Relaxed structures: amorphous SiO2/HfO2 with an oxide layer of 50% Tc and 50% Ti

Each slab has the added oxide between SiO2 below and HfO2 above. Learned potentials melted, quenched and relaxed it. DFT then relaxed only its middle, for up to 12 steps.

A slab (Hf24O118Si24Tc4Ti4), relaxed in r2SCAN:
174
Lattice="10.5 0 0 0 10.5 0 0 0 31" pbc="T T F"
O 4.05 3.231 5.471
O 6.595 4.036 5.544
O 1.349 4.02 5.723
O 7.47 6.649 5.734
O 6.12 1.372 5.881
O 5.039 7.69 5.889
O 3.249 5.728 5.954
Si 5.555 2.891 6.056
O 9.084 4.483 6.142
O 6.96 9.418 6.091
Si 2.902 4.169 6.204
Si 7.578 5.099 6.308
Si 6.583 7.89 6.37
O 8.576 0.774 6.562
Si 0.034 3.964 6.708
Si 3.808 7.034 6.718
Si 7.029 0.372 6.817
O 2.605 8.134 6.828
O 0.008 2.388 7.096
O 0.534 10.145 7.06
Si 9.966 0.881 7.372
O 5.448 2.96 7.662
Si 1.488 8.949 7.713
O 2.979 3.756 7.795
O 6.995 5.216 7.843
O 0.316 5.029 7.899
O 6.71 7.757 7.995
O 4.504 6.445 8.092
O 0.514 7.755 8.269
O 6.599 0.377 8.441
Si 4.164 3.02 8.619
Si 6.077 6.374 8.562
O 2.411 9.719 8.799
O 9.461 0.794 8.902
Si 0.559 6.25 8.91
O 3.743 1.508 9.027
Si 7.848 0.73 9.52
O 2.089 6.145 9.53
Si 2.718 0.484 9.786
O 4.656 3.678 10.002
O 1.349 1.302 10.136
O 6.189 6.327 10.137
O 10.165 6.021 10.181
O 7.615 2.163 10.28
O 7.601 10.03 10.572
O 8.257 4.696 10.838
Si 2.565 6.047 11.065
O 8.641 7.716 11.075
O 9.99 10.201 11.188
O 3.247 10.416 11.247
Si 9.014 6.134 11.274
Si 0.302 1.088 11.376
Si 8.365 3.127 11.378
O 3.961 6.871 11.362
O 2.816 4.513 11.548
Si 8.681 9.275 11.52
O 9.848 2.404 11.552
Si 4.259 3.802 11.554
Si 5.482 6.357 11.576
O 1.414 6.595 12.035
O 5.388 4.804 12.167
O 4.264 2.546 12.524
O 1.257 0.802 12.684
O 6.541 6.81 12.67
O 7.665 3.347 12.835
Si 2.645 10.449 12.779
O 9.029 5.867 12.895
O 0.023 8.607 12.977
O 8.198 9.454 13.091
Ti 7.343 5.154 13.313
O 2.624 8.954 13.47
Ti 1.451 7.467 13.595
O 3.543 0.651 13.938
Si 3.979 2.191 14.088
Tc 9.499 9.065 14.412
O 2.723 3.108 14.645
O 2.716 6.646 14.607
O 9.994 0.009 15.031
O 5.75 7.958 14.97
O 5.219 2.372 15.074
O 7.024 5.241 15.07
O 0.194 7.625 15.12
O 0.729 4.926 15.339
Hf 3.81 8.046 15.468
O 8.252 8.268 15.547
O 7.242 0.203 15.835
Tc 1.959 3.956 16.109
Tc 6.641 9.031 16.177
Ti 6.524 1.878 16.29
O 7.8 3.142 16.328
O 4.819 9.787 16.262
Si 7.478 4.73 16.568
O 2.436 9.309 16.554
O 3.42 4.513 16.829
Hf 10.459 6.488 16.819
O 1.258 2.704 16.95
O 8.769 5.574 17.022
O 3.973 7.097 17.144
O 3.377 1.272 17.539
O 6.373 4.875 17.743
O 1.212 5.24 17.743
O 6.631 8.287 17.711
Tc 3.412 10.132 17.78
O 5.991 1.734 17.938
O 0.163 7.922 18.096
Ti 3.767 5.938 18.545
O 4.792 9.64 18.708
O 2.286 9.865 19.243
O 3.153 4.24 19.418
O 2.475 6.843 19.446
O 7.737 3.163 19.638
O 5.153 6.451 19.638
Hf 6.694 5.002 19.743
O 7.65 6.864 19.721
O 7.152 10.332 19.829
Hf 6.29 1.769 19.942
Hf 1.306 5.017 19.893
Hf 1.01 8.242 19.886
Hf 6.178 8.441 19.944
O 4.159 1.433 20.067
O 10.343 3.819 20.121
O 5.426 3.69 20.635
O 0.156 6.509 20.651
O 9.745 8.819 20.722
O 9.874 1.283 21.041
O 4.735 9.018 21.077
Hf 8.998 3.046 21.252
Hf 3.497 3.227 21.264
Hf 8.825 6.956 21.305
Hf 3.217 10.272 21.3
Hf 8.611 10.359 21.289
O 4.807 1.319 21.419
O 7.879 5.054 21.574
O 2.162 4.702 21.718
O 7.396 8.481 21.723
O 1.92 8.813 21.678
O 2.283 1.605 21.752
O 7.413 1.601 21.75
O 3.405 3.288 23.391
O 8.654 3.289 23.385
O 3.402 6.786 23.384
O 8.652 6.788 23.379
O 3.407 10.292 23.39
O 8.656 10.293 23.383
O 0.874 3.289 23.585
O 6.124 3.287 23.583
O 0.871 6.789 23.573
O 6.122 6.788 23.573
O 0.877 10.291 23.584
O 6.124 10.287 23.581
Hf 1.991 1.541 23.875
Hf 7.24 1.538 23.868
Hf 1.988 5.041 23.868
Hf 7.238 5.038 23.862
Hf 1.988 8.538 23.866
Hf 7.238 8.538 23.86
Hf 4.652 3.287 24.976
Hf 9.899 3.289 24.973
Hf 4.651 6.786 24.968
Hf 9.899 6.788 24.965
Hf 4.653 10.285 24.975
Hf 9.902 10.288 24.971
O 8.603 1.541 25.345
O 3.353 5.041 25.346
O 8.601 5.044 25.341
O 3.354 8.537 25.34
O 8.603 8.539 25.336
O 0.545 1.539 25.398
O 3.354 1.541 25.354
O 5.797 1.535 25.394
O 0.544 5.041 25.392
O 5.796 5.039 25.39
O 0.546 8.536 25.39
O 5.798 8.534 25.39

A slab (Hf24O118Si24Tc4Ti4), relaxed in r2SCAN:
174
Lattice="10.5 0 0 0 10.5 0 0 0 31" pbc="T T F"
O 5.556 5.339 5.353
O 2.915 6.08 5.38
O 3.831 10.454 5.393
O 4.749 7.971 5.474
O 6.627 9.704 5.497
O 1.243 9.675 5.628
O 7.293 3.114 5.905
Si 4.431 6.442 5.859
O 9.223 9.119 5.895
Si 5.069 9.499 5.932
O 1.045 4.351 6.014
O 0.517 7.113 6.012
Si 2.395 0.167 6.191
O 1.891 1.73 6.246
O 9.864 2.401 6.317
Si 1.555 5.878 6.27
Si 6.113 4.17 6.352
Si 0.204 8.68 6.404
Si 7.862 9.688 6.573
Si 0.844 2.901 6.75
O 4.822 3.277 6.824
Si 8.362 2.306 6.883
O 8.015 0.734 7.062
O 4.457 6.346 7.473
O 5.171 9.845 7.532
O 6.718 4.893 7.691
O 2.683 10.059 7.678
O 7.599 8.615 7.788
O 1.917 5.953 7.851
O 0.293 8.938 8.011
Si 4.509 2.993 8.404
O 8.348 3.036 8.354
O 0.941 3.118 8.364
Si 3.371 5.82 8.536
Si 4.021 10.445 8.513
O 3.85 1.557 8.603
Si 7.117 3.914 8.934
O 3.652 4.265 8.953
O 5.888 2.923 9.254
Si 7.626 8.581 9.403
Si 0.202 8.584 9.616
O 3.509 6.844 9.76
O 6.686 7.338 9.847
O 9.132 8.371 9.933
Si 0.804 3.082 9.975
O 4.146 9.822 9.956
O 7.404 4.81 10.241
O 0.842 7.219 10.242
O 7.124 9.915 10.188
O 0.831 9.861 10.39
O 1.784 1.888 10.505
O 1.217 4.571 10.459
O 9.843 2.709 10.61
Si 6.688 6.107 10.886
Si 1.109 5.971 11.262
Si 3.867 6.791 11.334
Si 1.396 0.55 11.356
O 5.185 5.841 11.431
Si 4.158 9.822 11.57
Si 7.111 10.37 11.755
O 8.06 1.17 11.938
O 2.538 6.199 12.038
O 4.221 8.244 11.963
O 5.515 0.059 12.112
Si 9.456 2.045 12.068
O 2.765 10.495 12.063
O 7.579 6.51 12.163
O 0.199 1.001 12.364
O 10.469 5.817 12.389
O 7.651 9.129 12.717
O 9.341 3.283 13.131
Si 7.684 7.641 13.31
O 2.786 2.398 13.586
Ti 9.549 5.075 13.759
O 4.87 4.12 14.042
O 8.783 6.969 14.279
O 6.383 7.421 14.404
O 6.875 2.187 14.451
O 9.091 0.563 14.615
Tc 3.61 3.27 14.761
O 7.643 4.762 14.837
O 0.057 5.034 15.167
Tc 8.058 1.571 15.486
O 2.542 4.406 15.488
Tc 7.019 6.161 15.587
O 4.167 2.193 16.067
O 8.994 2.805 16.42
O 5.629 5.659 16.46
O 7.264 0.644 16.646
Ti 1.048 5.153 16.806
O 8.036 6.698 16.841
O 2.493 6.075 17.475
O 4.841 7.884 17.473
O 10.465 6.248 17.829
O 5.005 0.056 17.87
O 6.212 3.266 17.862
O 0.93 3.686 17.885
O 0.017 0.775 17.961
Hf 4.525 2.151 18.129
O 7.355 9.165 18.096
Hf 9.762 2.556 18.317
O 1.879 8.918 18.252
Tc 5.711 9.052 18.401
Hf 4.701 5.848 18.644
O 3.704 3.966 18.666
Ti 1.415 0.06 18.837
O 2.659 1.517 18.859
O 8.537 4.425 18.866
Hf 8.579 6.399 19.033
O 6.602 6.883 18.976
Hf 1.601 7.099 18.99
Ti 6.964 3.346 19.493
O 8.336 1.977 19.687
O 3.487 6.817 19.739
O 5.544 1.986 19.919
Hf 2.095 3.41 19.892
O 10.154 7.447 20.048
O 5.82 4.83 20.114
O 5.316 9.134 20.105
O 0.228 2.611 20.227
O 1.279 5.312 20.396
O 0.798 10.04 20.437
O 8.365 5.908 21.126
O 3.231 2.755 21.296
O 7.954 9.216 21.259
Hf 9.194 2.376 21.599
O 7.272 3.271 21.598
Hf 9.904 9.265 21.566
Hf 10.352 5.838 21.704
Hf 5.091 2.366 21.829
Hf 6.469 5.487 21.966
Hf 6.181 9.21 21.998
O 5.618 7.342 22.299
O 5.202 0.44 22.433
O 9.698 0.617 22.394
O 9.995 4.014 22.445
O 5.051 4.233 22.57
O 10.344 7.608 22.563
O 1.091 2.269 24.13
O 6.341 2.269 24.128
O 1.092 5.769 24.132
O 6.342 5.771 24.13
O 1.095 9.264 24.135
O 6.343 9.267 24.131
O 3.815 2.277 24.324
O 9.064 2.268 24.322
O 3.813 5.78 24.326
O 9.065 5.772 24.326
O 3.815 9.274 24.325
O 9.066 9.269 24.325
Hf 4.93 0.525 24.612
Hf 10.18 0.52 24.613
Hf 4.929 4.028 24.612
Hf 10.18 4.02 24.613
Hf 4.932 7.526 24.614
Hf 10.184 7.521 24.617
Hf 2.344 2.275 25.714
Hf 7.592 2.268 25.713
Hf 2.344 5.776 25.718
Hf 7.595 5.77 25.715
Hf 2.347 9.273 25.719
Hf 7.595 9.269 25.715
O 1.049 0.525 26.087
O 3.49 0.527 26.137
O 6.297 0.523 26.087
O 8.74 0.519 26.137
O 1.048 4.026 26.088
O 3.491 4.027 26.138
O 6.298 4.024 26.086
O 8.739 4.017 26.136
O 1.053 7.52 26.093
O 3.496 7.528 26.145
O 6.303 7.521 26.088
O 8.744 7.521 26.143

A slab (Hf24O118Si24Tc4Ti4), relaxed in r2SCAN:
174
Lattice="10.5 0 0 0 10.5 0 0 0 30" pbc="T T F"
O 7.792 6.409 5.051
O 9.318 0.576 5.165
O 4.4 3.028 5.241
O 6.5 4.325 5.204
O 5.131 6.697 5.159
O 0.735 9.336 5.189
O 9.634 3.344 5.335
O 1.735 3.892 5.426
O 2.828 7.731 5.448
O 7.236 1.981 5.49
O 10.344 5.91 5.542
Si 6.416 5.857 5.626
Si 8.843 1.992 5.825
Si 5.953 2.95 5.806
O 9.013 8.357 5.804
Si 0.259 4.372 5.945
Si 9.833 9.723 5.901
Si 9.035 6.769 6.006
Si 2.049 9.017 6.046
Si 3.193 3.701 6.154
O 2.794 10.474 6.154
Si 3.943 6.858 6.261
O 3.531 5.275 6.635
O 3.059 2.506 7.277
O 6.294 5.914 7.255
O 9.304 1.963 7.394
O 5.747 2.725 7.395
Si 2.815 0.906 7.506
O 4.352 7.884 7.498
O 1.593 8.544 7.529
O 9.842 10.011 7.501
O 0.318 4.396 7.573
O 8.743 6.346 7.579
Si 10.226 0.905 8.228
O 1.346 0.961 8.197
O 3.918 0.04 8.391
Si 7.461 5.685 8.357
O 7.516 4.09 8.674
Si 4.34 8.972 8.731
O 1.751 6.292 8.806
Si 6.237 3.1 8.872
Si 0.565 5.195 8.969
Si 1.754 7.906 9.011
O 5.8 8.89 9.462
O 6.739 1.758 9.643
O 9.845 6.041 9.682
O 6.916 6.435 9.668
O 3.141 8.412 9.681
O 9.867 0.757 9.787
O 5.084 3.782 9.809
O 0.961 4.041 10.017
O 0.54 8.333 9.992
O 8.418 8.383 10.189
Si 6.851 7.94 10.268
Si 9.756 7.481 10.48
Si 7 1.745 11.233
Si 9.929 1.021 11.379
Si 5.072 3.913 11.45
Si 0.525 3.735 11.544
O 8.504 1.728 11.677
O 0.558 2.134 11.71
O 6.305 0.342 11.828
O 6.391 7.809 11.826
O 6.334 3.014 11.941
O 9.582 4.376 11.9
O 5.268 5.447 11.907
O 9.791 7.06 12.041
O 3.784 3.319 12.204
O 10.046 10.369 12.488
O 1.494 4.427 12.605
Si 6.261 6.439 12.723
Si 9.288 5.699 12.796
O 7.689 5.748 12.903
Tc 6.186 10.425 13.599
Ti 2.913 4.067 13.667
O 4.912 9.379 13.814
O 2.946 5.834 14.117
O 5.708 6.744 14.201
O 7.71 9.847 14.222
O 5.818 1.368 14.344
O 9.964 5.643 14.254
Hf 9.78 0.326 14.458
O 9.014 2.054 14.583
O 4.63 4.104 14.788
O 1.189 0.622 14.902
O 1.72 3.415 15.137
Ti 4.378 5.926 15.175
Ti 0.414 4.821 15.572
O 3.921 7.777 15.953
Ti 1.945 1.73 16.098
O 3.706 1.949 16.39
O 9.341 0.43 16.531
Hf 8.57 2.371 16.548
O 5.345 9.947 16.545
O 9.739 3.962 16.59
O 1.296 5.941 16.608
O 6.798 4.779 16.661
Hf 5.039 3.373 16.764
O 6.602 1.963 16.916
O 4.089 5.282 16.952
O 8.624 6.78 17.007
O 2.682 9.956 17.016
Tc 4.016 8.964 17.204
O 1.062 1.535 17.674
Tc 7.463 5.936 17.858
Hf 6.462 0.253 18.22
Hf 2.459 5.794 18.237
O 6.082 6.912 18.215
Hf 10.043 0.278 18.511
O 2.097 3.742 18.463
O 3.36 7.702 18.473
O 8.054 9.591 18.458
O 8.784 1.974 18.561
O 4.943 3.435 18.747
O 5.052 9.31 18.843
O 7.924 4.595 18.963
O 0.684 9.27 18.989
O 3.291 1.122 19.145
Tc 2.205 2.33 19.532
O 1.041 6.337 19.485
O 8.283 6.908 19.676
O 6.522 1.022 19.952
O 3.716 5.733 19.97
O 0.783 1.641 20.138
Hf 4.725 7.545 20.293
Hf 1.17 7.995 20.405
Hf 8.174 8.847 20.356
O 9.159 0.224 20.455
Hf 4.86 4.197 20.516
Hf 8.203 2.002 20.555
O 6.065 5.844 20.797
O 2.979 3.167 20.944
Hf 8.024 5.291 20.926
O 9.37 3.64 21.041
O 6.69 3.453 21.13
O 3.047 8.376 21.073
O 6.351 8.559 21.082
O 9.885 8.295 21.205
O 1.138 1.872 22.759
O 4.635 1.873 22.759
O 8.136 1.874 22.761
O 1.138 7.123 22.751
O 4.639 7.125 22.751
O 8.14 7.124 22.753
O 1.139 4.399 22.949
O 4.635 4.399 22.946
O 8.137 4.4 22.949
O 1.138 9.651 22.949
O 4.643 9.652 22.948
O 8.141 9.653 22.945
Hf 2.886 3.282 23.241
Hf 6.386 3.284 23.239
Hf 9.886 3.284 23.24
Hf 2.89 8.536 23.232
Hf 6.391 8.536 23.232
Hf 9.889 8.535 23.235
Hf 1.139 0.619 24.343
Hf 4.641 0.619 24.342
Hf 8.14 0.62 24.343
Hf 1.139 5.871 24.337
Hf 4.637 5.872 24.335
Hf 8.138 5.872 24.337
O 2.886 1.912 24.717
O 6.383 1.916 24.715
O 9.89 1.914 24.715
O 2.887 7.164 24.704
O 6.388 7.167 24.706
O 9.891 7.165 24.709
O 2.889 4.722 24.766
O 6.386 4.726 24.761
O 9.887 4.724 24.764
O 2.891 9.97 24.762
O 6.393 9.973 24.764
O 9.886 9.971 24.767

A slab (Hf24O118Si24Tc4Ti4), relaxed in r2SCAN:
174
Lattice="10.5 0 0 0 10.5 0 0 0 31" pbc="T T F"
O 3.676 7.601 5.403
O 3.082 10.198 5.537
O 5.307 5.463 5.618
O 2.122 2.226 5.7
O 2.661 4.949 5.694
O 0.123 4.007 5.895
O 5.762 9.239 5.91
Si 3.829 6.07 6
O 0.396 0.261 6.128
O 7.292 7.121 6.143
Si 4.127 9.036 6.082
O 7.866 4.524 6.152
O 8.358 9.813 6.207
Si 1.979 0.696 6.276
O 8.884 2.026 6.253
Si 1.704 3.715 6.256
Si 6.698 5.622 6.499
Si 9.169 3.607 6.577
Si 7.172 8.71 6.576
Si 9.377 0.523 6.705
O 3.804 6.419 7.583
O 4.008 9.13 7.699
O 2.336 0.606 7.87
O 1.901 3.538 7.859
O 6.119 5.39 8.051
O 9.402 3.874 8.162
O 7.287 8.563 8.21
O 9.405 0.626 8.332
O 8.967 6.445 8.446
Si 3.455 10.267 8.694
Si 4.685 5.792 8.774
Si 9.754 5.168 9.067
O 0.86 5.498 9.119
Si 8.414 7.812 9.12
O 4.608 0.813 9.217
Si 2.025 4.344 9.256
O 9.698 8.778 9.336
O 3.606 4.723 9.384
Si 9.628 10.35 9.729
O 5.048 6.765 10.005
O 2.9 9.463 9.976
O 0.472 0.324 10.489
O 9.178 4.811 10.512
O 1.595 3.564 10.607
O 7.804 7.471 10.559
Si 4.916 1.271 10.742
O 8.438 0.031 10.844
O 6.427 1.815 11.002
O 4.017 2.558 11.153
Si 3.34 9.398 11.536
Si 4.816 6.708 11.615
O 4.569 10.477 11.691
O 4.46 5.181 11.986
O 3.752 7.892 11.959
Si 0.799 0.349 12.088
Si 9.117 4.689 12.106
Si 1.377 3.394 12.214
Si 7.673 7.352 12.159
O 8.065 3.487 12.434
Si 4.218 3.633 12.372
O 2.061 9.885 12.403
O 1.063 1.858 12.529
Si 6.908 2.367 12.463
O 6.138 7.014 12.47
Si 8.453 10.291 12.469
O 0.097 4.308 12.659
O 8.617 6.126 12.678
O 7.951 8.802 12.817
O 10.002 10.366 12.924
O 5.559 3.032 13.146
O 2.742 3.709 13.054
O 7.54 1 13.188
O 1.744 6.724 13.673
O 9.949 7.222 14.976
Tc 1.109 7.187 15.148
O 0.693 3.386 15.291
O 7.115 6.377 15.418
O 8.533 9.894 15.419
O 1.703 8.797 15.487
O 8.535 2.508 15.576
Ti 7.496 0.838 15.819
O 5.721 0.672 15.933
O 5.484 8.554 16.132
Tc 9.856 3.44 16.298
O 9.321 5.017 16.402
O 1.636 5.986 16.359
O 4.604 6.056 16.465
Tc 6.129 7.002 16.605
O 2.898 0.405 16.868
O 0.146 0.225 17.125
Ti 9.1 9.551 17.129
Ti 1.592 9.715 17.292
Hf 4.644 10.207 17.317
O 7.955 0.542 17.5
O 7.585 8.367 17.468
O 0.078 8.292 17.629
O 3.683 3.564 17.714
Hf 3.085 5.364 17.714
O 3.373 8.519 17.699
O 10.353 2.969 17.905
O 6.886 2.612 18.059
O 6.523 6.416 18.227
O 4.691 0.964 18.963
O 4.284 6.062 19.148
O 8.398 4.33 19.272
O 1.797 6.799 19.3
O 5.358 9.001 19.346
O 1.765 1.671 19.445
O 1.82 4.182 19.369
O 1.753 9.449 19.39
O 8.944 9.483 19.381
Hf 3.536 2.725 19.532
O 8.931 6.893 19.476
Hf 7.282 8.091 19.46
Tc 7.257 3.006 19.633
Hf 3.46 8.013 19.641
Hf 0.103 8.027 19.678
O 8.946 2.014 19.778
Ti 0.275 2.738 19.845
O 5.481 3.63 19.801
O 6.894 1.422 20.689
Hf 5.238 0.086 20.793
Hf 8.841 0.266 20.929
Hf 5.178 5.4 20.934
O 6.863 6.577 20.899
Hf 1.865 0.254 20.963
Hf 1.844 5.482 20.951
Hf 8.773 5.54 20.96
O 3.632 1.334 21.198
O 0.151 1.362 21.232
O 0.002 4.022 21.239
O 0.111 6.559 21.235
O 3.501 4.039 21.319
O 3.557 9.311 21.295
O 7.117 9.416 21.28
O 7.222 4.058 21.419
O 3.548 6.649 21.355
O 0.051 9.332 21.369
O 1.814 5.191 23.028
O 5.317 5.193 23.03
O 8.806 5.192 23.032
O 1.812 10.439 23.024
O 5.312 10.442 23.018
O 8.803 10.441 23.02
O 1.817 2.662 23.217
O 5.314 2.665 23.222
O 8.812 2.665 23.22
O 1.815 7.912 23.22
O 5.318 7.911 23.223
O 8.814 7.911 23.22
Hf 0.065 3.778 23.509
Hf 3.565 3.778 23.511
Hf 7.063 3.781 23.514
Hf 0.064 9.026 23.505
Hf 3.567 9.025 23.504
Hf 7.065 9.027 23.504
Hf 1.815 1.189 24.607
Hf 5.313 1.187 24.607
Hf 8.811 1.191 24.606
Hf 1.816 6.441 24.612
Hf 5.317 6.44 24.616
Hf 8.814 6.442 24.616
O 0.066 2.335 25.029
O 3.562 2.334 25.036
O 7.063 2.336 25.036
O 0.066 5.144 24.984
O 3.565 5.144 24.986
O 7.062 5.145 24.994
O 0.065 7.587 25.034
O 3.566 7.586 25.034
O 7.068 7.589 25.038
O 0.057 10.394 24.977
O 3.567 10.392 24.977
O 7.06 10.394 24.978

A slab (Hf24O118Si24Tc4Ti4), relaxed in r2SCAN:
174
Lattice="10.5 0 0 0 10.5 0 0 0 31" pbc="T T F"
O 2.317 4.683 5.387
O 10.159 4.002 5.549
O 4.77 3.497 5.58
O 4.715 6.122 5.657
O 7.372 3.883 5.939
Si 3.841 4.795 5.979
O 1.594 2.268 6.16
Si 1.159 3.825 6.175
O 6.919 7.622 6.191
O 6.469 1.469 6.412
O 2.811 0.039 6.533
Si 6.066 3.047 6.463
Si 8.874 3.632 6.501
O 8.157 9.908 6.534
Si 5.41 7.195 6.667
O 4.389 8.449 6.735
O 8.982 2.022 6.794
O 9.612 7.793 6.947
Si 7.846 0.887 7.09
Si 8.081 8.376 7.075
Si 2.26 1.358 7.309
Si 3.17 9.232 7.426
O 3.602 4.779 7.578
O 1.856 8.238 7.593
O 1.033 4.197 7.762
O 8.996 4.578 7.823
O 5.712 3.369 8.035
O 3.384 2.216 8.121
Si 0.318 7.854 8.068
O 5.585 6.609 8.182
O 1.217 0.791 8.412
Si 4.162 3.597 8.521
O 7.567 8.204 8.634
O 7.768 0.681 8.675
Si 10.361 4.846 8.676
O 0.245 6.421 8.842
O 3.718 9.927 8.802
O 10.392 9.069 9.044
Si 6.43 7.273 9.366
Si 0.802 10.255 9.626
O 4.354 4.138 10.007
O 5.628 0.695 10.066
Si 7.038 1.485 10.065
O 5.556 8.41 10.127
Si 4.757 9.838 10.092
O 10.242 4.313 10.196
O 6.707 5.868 10.192
O 6.702 3.115 10.463
O 10.377 0.658 10.568
O 1.782 9.318 10.561
Si 5.822 4.532 10.667
O 7.97 1.067 11.325
O 9.421 6.53 11.444
O 8.773 9.082 11.384
O 4.01 9.856 11.534
Si 9.249 0.123 11.593
Si 9.915 4.999 11.636
Si 2.723 8.921 11.837
O 5.174 5.179 12.048
O 3.292 7.357 11.969
Si 8.935 7.786 12.34
O 8.814 4.174 12.451
O 0.818 5.052 12.519
Si 4.206 6.26 12.796
O 9.993 0.163 13.043
O 7.532 7.494 13.06
O 1.88 9.305 13.154
O 10.077 8.091 13.446
O 3.105 5.324 13.626
Si 0.378 9.474 13.764
O 5.111 7.032 13.894
O 7.339 2.382 13.974
Ti 8.236 4.013 14.221
Tc 1.421 5.027 14.299
O 7.022 5.28 14.318
Si 6.688 6.876 14.298
O 7.217 10.233 14.339
O 10.18 4.282 14.621
O 3.057 1.134 14.702
O 1.16 6.479 15.037
Tc 7.662 1.1 15.204
O 0.474 9.74 15.328
O 9.417 1.479 15.443
O 1.864 3.85 15.533
O 7.103 7.455 15.729
O 8.355 3.706 16.123
Tc 2.84 0.94 16.361
O 6.564 1.409 16.428
Hf 10.435 3.171 16.464
O 8.355 10.048 16.64
O 3.1 9.846 16.799
O 1.11 1.395 16.881
Ti 10.187 10.23 16.918
O 3.915 1.959 17.162
Ti 7.224 8.621 17.183
O 5.581 9.084 17.486
O 5.949 4.407 17.617
O 10.226 4.833 17.595
O 10.473 8.781 17.777
O 4.052 6.003 18.019
O 9.552 2.347 18.067
Hf 8.07 4.026 18.11
O 7.538 8.333 18.945
Tc 5.235 5.322 18.973
O 7.258 5.676 19.026
O 7.03 2.861 19.349
O 4.236 0.344 19.446
O 1.495 3.489 19.442
O 1.547 7.088 19.431
O 9.477 0.021 19.485
O 1.407 0.171 19.515
Hf 0.405 5.351 19.476
Hf 5.45 9.141 19.53
O 6.637 0.308 19.575
O 4.579 3.552 19.562
Hf 0.096 1.767 19.832
O 5.535 6.987 19.836
Hf 0.011 8.7 19.87
Ti 5.388 1.777 19.963
O 9.325 4.111 19.973
O 9.546 6.771 19.959
O 3.834 5.441 20.692
Hf 7.64 7.105 20.729
O 3.796 8.78 20.762
Hf 2.764 0.129 20.942
Hf 8.05 0.012 20.994
Hf 2.835 3.606 20.964
Hf 2.729 7.098 21.037
Hf 7.849 3.439 21.122
O 9.138 1.794 21.247
O 3.931 1.878 21.261
O 9.032 8.765 21.256
O 1.378 5.291 21.428
O 6.531 8.867 21.383
O 6.52 1.833 21.54
O 1.401 1.857 21.477
O 6.921 5.261 21.507
O 1.346 8.822 21.461
O 2.537 0.066 23.124
O 7.789 0.059 23.132
O 2.535 3.568 23.128
O 7.786 3.565 23.131
O 2.531 7.075 23.126
O 7.783 7.064 23.13
O 0.012 0.067 23.319
O 5.263 0.066 23.325
O 0.01 3.568 23.32
O 5.263 3.566 23.325
O 0.007 7.068 23.32
O 5.258 7.066 23.322
Hf 1.128 1.817 23.609
Hf 6.378 1.815 23.618
Hf 1.124 5.319 23.61
Hf 6.375 5.318 23.616
Hf 1.127 8.818 23.608
Hf 6.376 8.816 23.615
Hf 3.791 0.065 24.709
Hf 9.046 0.063 24.711
Hf 3.791 3.565 24.712
Hf 9.043 3.565 24.713
Hf 3.788 7.067 24.71
Hf 9.041 7.066 24.712
O 2.499 1.818 25.081
O 4.939 1.815 25.138
O 7.752 1.818 25.087
O 10.192 1.815 25.133
O 2.495 5.321 25.081
O 4.936 5.316 25.138
O 7.749 5.318 25.086
O 10.189 5.317 25.135
O 2.498 8.822 25.082
O 4.939 8.814 25.138
O 7.749 8.815 25.088
O 10.191 8.816 25.135
